Relaxed structures from a DFT study of one Mg atom on free-standing pristine monolayer 1T-ZrS2

They can include metastable forms and reference structures, such as a clean host or a free molecule. Learned potentials proposed many of the starting structures, and made any amorphous part.

A slab (MgS32Zr16), relaxed in r2SCAN+rVV10:
49
Lattice="14.7135 0 0 -7.3568 12.7423 0 0 0 17" pbc="T T F"
S 0.973 2.656 6.534
S 4.627 8.975 6.541
S 6.445 12.213 6.505
S -4.57 12.253 6.54
S 2.726 12.261 6.545
S 4.63 2.672 6.622
S 8.254 2.672 6.609
S 11.901 2.667 6.558
S -0.921 5.833 6.564
S 2.786 5.824 6.585
S 6.442 5.813 6.614
S 10.086 5.827 6.595
S -2.769 9.03 6.565
S 0.924 9.029 6.568
S 8.26 8.976 6.56
S -0.923 12.245 6.587
Zr -0.918 1.673 7.833
Zr -6.372 11.114 7.841
Zr 4.528 11.111 7.824
Zr 2.833 1.639 8.023
Zr 10.029 1.643 8.032
Zr -2.765 4.802 8.018
Zr 0.925 4.803 8.018
Zr 2.739 7.95 8.014
Zr 6.435 7.871 8.034
Zr -4.585 7.951 8.024
Zr -0.926 7.965 7.984
Zr -2.741 11.148 8.021
Zr 0.894 11.141 8.012
Zr 6.434 1.594 8.105
Zr 4.594 4.78 8.103
Zr 8.274 4.781 8.113
S -0.923 3.665 9.427
S -4.647 10.116 9.433
S 2.797 10.114 9.421
S 0.905 0.528 9.463
S 4.569 0.517 9.509
S 8.294 0.509 9.493
S 11.971 0.517 9.467
S 2.728 3.706 9.503
S 10.141 3.704 9.507
S -2.752 6.907 9.461
S 0.909 6.908 9.467
S 4.584 6.931 9.495
S 8.273 6.933 9.515
S -0.92 10.08 9.464
S 6.429 10.108 9.469
S 6.426 3.715 9.557
Mg 6.44 12.214 10.495

A slab (MgS32Zr16), relaxed in r2SCAN+rVV10:
49
Lattice="14.7135 0 0 -7.3568 12.7423 0 0 0 17" pbc="T T F"
S 8.275 8.932 6.43
S -4.518 12.263 6.43
S 6.356 12.261 6.423
S 0.92 2.64 6.568
S 4.646 2.669 6.567
S 8.274 2.657 6.631
S 11.902 2.669 6.562
S -0.936 5.833 6.557
S 2.772 5.832 6.558
S 6.45 5.793 6.562
S 10.098 5.793 6.561
S -2.775 9.036 6.571
S 0.918 9.044 6.556
S 4.609 9.034 6.567
S -0.888 12.252 6.561
S 2.723 12.253 6.558
Zr 8.274 11.15 7.516
Zr 13.723 1.649 7.943
Zr 6.422 7.878 7.948
Zr 10.126 7.878 7.949
Zr 4.511 11.183 7.944
Zr 2.824 1.647 7.953
Zr -2.758 4.782 8.047
Zr 0.918 4.792 7.982
Zr -0.913 7.961 7.982
Zr 2.748 7.961 7.982
Zr 0.916 11.146 8.045
Zr -2.679 11.184 7.952
Zr 6.459 1.607 8.087
Zr 10.088 1.606 8.085
Zr 4.592 4.781 8.051
Zr 8.273 4.752 8.087
S 0.916 0.446 9.366
S 4.557 0.508 9.447
S 11.994 0.507 9.439
S 0.918 6.903 9.434
S 8.274 6.95 9.443
S -4.674 10.131 9.367
S 6.509 10.133 9.365
S 8.275 0.517 9.528
S -0.908 3.685 9.454
S 2.743 3.688 9.459
S 6.424 3.723 9.532
S 10.125 3.723 9.53
S -2.779 6.929 9.454
S 4.614 6.931 9.455
S -0.952 10.09 9.457
S 2.79 10.091 9.455
Mg 8.274 11.149 10.577

A slab (MgS32Zr16), relaxed in r2SCAN+rVV10:
49
Lattice="14.7135 0 0 -7.3568 12.7423 0 0 0 17" pbc="T T F"
S 0.799 2.682 6.434
S 4.642 2.679 6.426
S -4.634 12.097 6.427
S 8.276 2.672 6.568
S 11.881 2.673 6.565
S -1.009 5.832 6.567
S 2.72 5.805 6.57
S 6.451 5.83 6.562
S 10.078 5.819 6.638
S -2.811 8.953 6.569
S 0.865 8.996 6.562
S 4.574 8.996 6.561
S 8.256 8.955 6.561
S -0.97 12.198 6.568
S 2.72 12.209 6.562
S 6.411 12.198 6.57
Zr 2.721 1.571 7.515
Zr 6.478 1.603 7.947
Zr 4.627 4.815 7.949
Zr -2.785 11.044 7.947
Zr 8.221 11.04 7.949
Zr 13.672 1.603 7.95
Zr 0.812 4.813 7.951
Zr 6.395 7.945 8.047
Zr 2.72 7.954 7.987
Zr 0.89 11.124 7.988
Zr 4.55 11.123 7.987
Zr 10.076 1.569 8.053
Zr 8.259 4.772 8.091
Zr 11.892 4.771 8.094
Zr -0.956 7.945 8.054
Zr 10.074 7.917 8.091
S 0.954 0.551 9.368
S 4.484 0.553 9.364
S 2.721 3.611 9.368
S -0.919 3.672 9.446
S 6.355 3.672 9.443
S -4.638 10.115 9.443
S 2.718 10.067 9.44
S 8.201 0.515 9.461
S 11.946 0.513 9.458
S 10.073 3.684 9.536
S -2.791 6.889 9.538
S 0.892 6.851 9.459
S 4.544 6.853 9.459
S 8.223 6.889 9.532
S -0.982 10.095 9.46
S 6.414 10.093 9.458
Mg 2.718 1.572 10.575
